Relaxed structures: Cmc21 Bi2SiO5(100) on F-43m GaAs(110)

3 cells of Bi2SiO5(100) on 4 of GaAs(110), with [010] along [001]; the film is strained by +3.3% and +0.3% in the plane and −1.5% along its normal. The learned potential PET-MAD placed the film on the substrate, for up to three pairs of terminations. DFT then relaxed up to 6 Å on each side of the interface, with the rest of the substrate held and the rest of the film rigid, and the same atoms of each slab alone.

The strained slab of Cmc21 Bi2SiO5(100) alone (36 Bi, 90 O and 18 Si atoms), relaxed in r2SCAN+rVV10:
144
Lattice="0 5.6497 0 -15.9798 0 0 0 0 35.84" pbc="T T F"
O -14.212 0.729 6.838
O -3.751 0.732 6.776
O -8.232 1.237 6.779
O -11.248 1.293 6.789
Bi -3.484 2.76 6.857
O -1.192 1.364 7.013
O -5.454 2.836 7.372
Bi -6.362 0.939 7.747
Bi -12.499 0.154 7.899
Bi -15.386 1.933 7.954
Bi -9.677 1.996 7.972
Bi -2.393 0.173 8.318
O -2.631 2.273 9.043
O -10.178 0.17 9.169
O -12.966 1.88 9.204
O -4.548 0.137 9.324
O -15.841 0.258 9.298
O -7.43 1.867 9.385
O -11.458 3.818 10.334
O -14.13 4 10.251
Si -12.85 2.924 10.435
O -0.806 3.729 10.382
O -8.781 3.906 10.429
Si -2.242 2.926 10.504
O -6.098 3.895 10.523
Si -15.533 4.844 10.485
Si -10.141 4.85 10.46
Si -7.437 2.938 10.587
Si -4.802 4.902 10.628
O -3.414 4.018 10.824
O -2.224 1.89 11.718
O -12.956 2.223 11.886
O -15.543 5.518 11.945
O -10.262 5.607 11.884
O -4.993 0.082 11.996
O -7.547 2.209 12.023
Bi -15.151 2.26 12.983
Bi -9.825 2.26 12.983
Bi -4.498 2.26 12.983
Bi -12.489 5.473 12.986
Bi -7.162 5.473 12.986
Bi -1.835 5.473 12.986
O -13.974 3.79 14.234
O -8.648 3.79 14.234
O -3.321 3.79 14.234
O -11.311 3.951 14.238
O -5.985 3.951 14.238
O -0.658 3.951 14.238
O -13.973 0.969 14.269
O -8.647 0.969 14.269
O -3.32 0.969 14.269
O -11.311 1.121 14.268
O -5.985 1.121 14.268
O -0.658 1.121 14.268
Bi -12.488 2.65 15.517
Bi -7.161 2.65 15.517
Bi -1.834 2.65 15.517
Bi -15.151 5.087 15.519
Bi -9.824 5.087 15.519
Bi -4.497 5.087 15.519
O -15.589 2.866 16.604
O -10.262 2.866 16.604
O -4.936 2.866 16.604
O -12.926 4.873 16.603
O -7.599 4.873 16.603
O -2.273 4.873 16.603
Si -12.818 0.057 17.977
Si -7.491 0.057 17.977
Si -2.165 0.057 17.977
O -11.393 0.913 17.983
O -6.067 0.913 17.983
O -0.74 0.913 17.983
O -14.056 1.177 17.98
O -8.73 1.177 17.98
O -3.403 1.177 17.98
Si -15.481 2.032 17.978
Si -10.154 2.032 17.978
Si -4.828 2.032 17.978
O -15.591 2.87 19.349
O -10.264 2.87 19.349
O -4.938 2.87 19.349
O -12.93 4.869 19.349
O -7.603 4.869 19.349
O -2.277 4.869 19.349
Bi -12.489 2.648 20.441
Bi -7.162 2.648 20.441
Bi -1.835 2.648 20.441
Bi -15.151 5.085 20.437
Bi -9.825 5.085 20.437
Bi -4.498 5.085 20.437
O -13.974 0.965 21.688
O -8.648 0.965 21.688
O -3.321 0.965 21.688
O -11.311 1.126 21.692
O -5.985 1.126 21.692
O -0.658 1.126 21.692
O -13.973 3.793 21.723
O -8.647 3.793 21.723
O -3.32 3.793 21.723
O -11.311 3.946 21.722
O -5.985 3.946 21.722
O -0.658 3.946 21.722
Bi -15.151 2.262 22.973
Bi -9.824 2.262 22.973
Bi -4.497 2.262 22.973
Bi -12.488 5.475 22.971
Bi -7.161 5.475 22.971
Bi -1.834 5.475 22.971
O -12.904 2.215 23.998
O -7.578 2.215 23.998
O -2.251 2.215 23.998
O -15.566 5.528 23.996
O -10.239 5.528 23.996
O -4.912 5.528 23.996
Si -12.83 2.886 25.463
Si -7.504 2.886 25.463
Si -2.177 2.886 25.463
Si -15.492 4.859 25.461
Si -10.166 4.859 25.461
Si -4.839 4.859 25.461
O -11.415 3.752 25.619
O -6.089 3.752 25.619
O -0.762 3.752 25.619
O -14.078 3.994 25.621
O -8.752 3.994 25.621
O -3.425 3.994 25.621
O -15.646 0.298 26.644
O -10.319 0.298 26.644
O -4.993 0.298 26.644
O -12.983 1.799 26.648
O -7.657 1.799 26.648
O -2.33 1.799 26.648
Bi -12.532 0.072 28.002
Bi -7.206 0.072 28.002
Bi -1.879 0.072 28.002
Bi -15.198 2.023 27.995
Bi -9.871 2.023 27.995
Bi -4.545 2.023 27.995
O -14.2 0.616 29.068
O -8.873 0.616 29.068
O -3.547 0.616 29.068
O -11.533 1.477 29.074
O -6.207 1.477 29.074
O -0.88 1.477 29.074
